Relaxed point defects in GaIn2N3 (Cm)

Each is one defect in a periodic cell, named by the atoms that it adds and removes. Nearby atoms may have rearranged, and its site needn't be the most stable one. Unless it was free, the lattice is the bulk crystal's, which may come from another functional.

O in place of one N atom (Ga9In18N26O, charge +1), relaxed in r2SCAN:
54
Lattice="-1.0004 -5.1391 -8.2956 1.0004 -5.1391 8.2956 -8.8888 -5.1391 -0.0131" pbc="T T T"
N -1.166 -5.145 -6.295
N -6.842 -8.672 -6.159
N -3.885 -6.745 -6.155
In -8.912 -8.599 -5.563
In -5.942 -6.819 -5.634
Ga -2.984 -5.136 -5.544
N -6.05 -10.273 -3.578
N -3.096 -5.153 -3.578
N -8.825 -11.871 -3.376
N -8.817 -8.684 -3.389
N -2.901 -8.674 -3.38
O -5.863 -6.729 -3.376
Ga -7.855 -10.282 -2.79
Ga -4.859 -5.086 -2.768
In -2.009 -3.464 -2.753
In -4.936 -8.664 -2.734
In -8.007 -6.816 -2.746
In -1.998 -6.817 -2.744
N -7.749 -10.279 -0.828
N -1.823 -10.282 -0.824
N -4.791 -5.156 -0.829
N -7.985 -13.832 -0.595
N -5.022 -11.868 -0.591
N -5.024 -8.683 -0.602
N -7.973 -6.725 -0.615
N -2.058 -6.729 -0.593
N -2.058 -3.556 -0.597
In -8.868 -11.951 -0.028
In -2.935 -11.956 -0.028
Ga -5.988 -10.279 0.007
Ga -0.058 -10.277 0.021
In -8.866 -8.609 -0.031
In -2.932 -8.605 -0.016
In -5.906 -6.815 -0.002
Ga -3.015 -5.145 0.017
In -5.909 -3.472 -0.026
N -6.086 -10.269 2
N -3.126 -5.136 1.994
N -2.878 -8.673 2.13
N -5.843 -6.738 2.137
N 0.086 -6.742 2.134
N 0.091 -3.529 2.129
Ga -7.914 -10.275 2.74
In -4.933 -8.585 2.749
In -1.968 -3.462 2.742
In -7.903 -6.819 2.754
In -1.975 -6.818 2.75
Ga -4.938 -5.139 2.754
N -8.01 -10.273 4.704
N -4.879 -8.703 4.918
N -1.907 -6.74 4.924
In -6.945 -8.595 5.547
In -3.974 -6.83 5.544
Ga -0.937 -5.145 5.507

O in place of one N atom (Ga9In18N26O, charge -1), loosely relaxed in r2SCAN:
54
Lattice="-1.0004 -5.1391 -8.2956 1.0004 -5.1391 8.2956 -8.8888 -5.1391 -0.0131" pbc="T T T"
N -1.168 -5.135 -6.294
N -6.846 -8.673 -6.17
N -3.891 -6.729 -6.157
In -5.951 -6.812 -5.597
In -8.906 -8.589 -5.547
Ga -2.98 -5.127 -5.542
N -6.046 -10.272 -3.59
N -3.082 -5.134 -3.58
N -8.82 -11.861 -3.379
N -8.809 -8.682 -3.381
N -2.89 -8.67 -3.367
O -5.835 -6.695 -3.332
Ga -7.844 -10.275 -2.793
In -7.959 -6.807 -2.761
Ga -4.834 -5.06 -2.765
In -1.989 -3.449 -2.75
In -4.938 -8.643 -2.745
In -1.994 -6.806 -2.745
N -7.737 -10.269 -0.833
N -1.808 -10.268 -0.823
N -4.767 -5.126 -0.83
N -7.979 -13.817 -0.601
N -5.017 -11.852 -0.597
N -5.009 -8.68 -0.602
N -7.967 -6.707 -0.614
N -2.05 -6.71 -0.59
N -2.047 -3.537 -0.592
In -8.858 -11.938 -0.025
In -2.933 -11.938 -0.021
Ga -5.979 -10.269 0.012
Ga -0.046 -10.263 0.028
In -8.853 -8.594 -0.032
In -2.923 -8.593 -0.016
In -5.891 -6.802 -0.021
Ga -3 -5.125 0.026
In -5.902 -3.456 -0.025
N -6.096 -10.257 1.995
N -3.122 -5.129 1.998
N -2.871 -8.659 2.131
N -5.838 -6.734 2.124
N 0.086 -6.732 2.136
N 0.081 -3.519 2.129
Ga -7.913 -10.263 2.745
In -4.93 -8.584 2.748
In -7.896 -6.811 2.749
Ga -4.936 -5.133 2.746
In -1.969 -6.807 2.766
In -1.975 -3.445 2.757
N -8.006 -10.262 4.701
N -4.868 -8.693 4.919
N -1.896 -6.724 4.936
In -6.936 -8.588 5.539
In -3.966 -6.817 5.538
Ga -0.918 -5.131 5.512
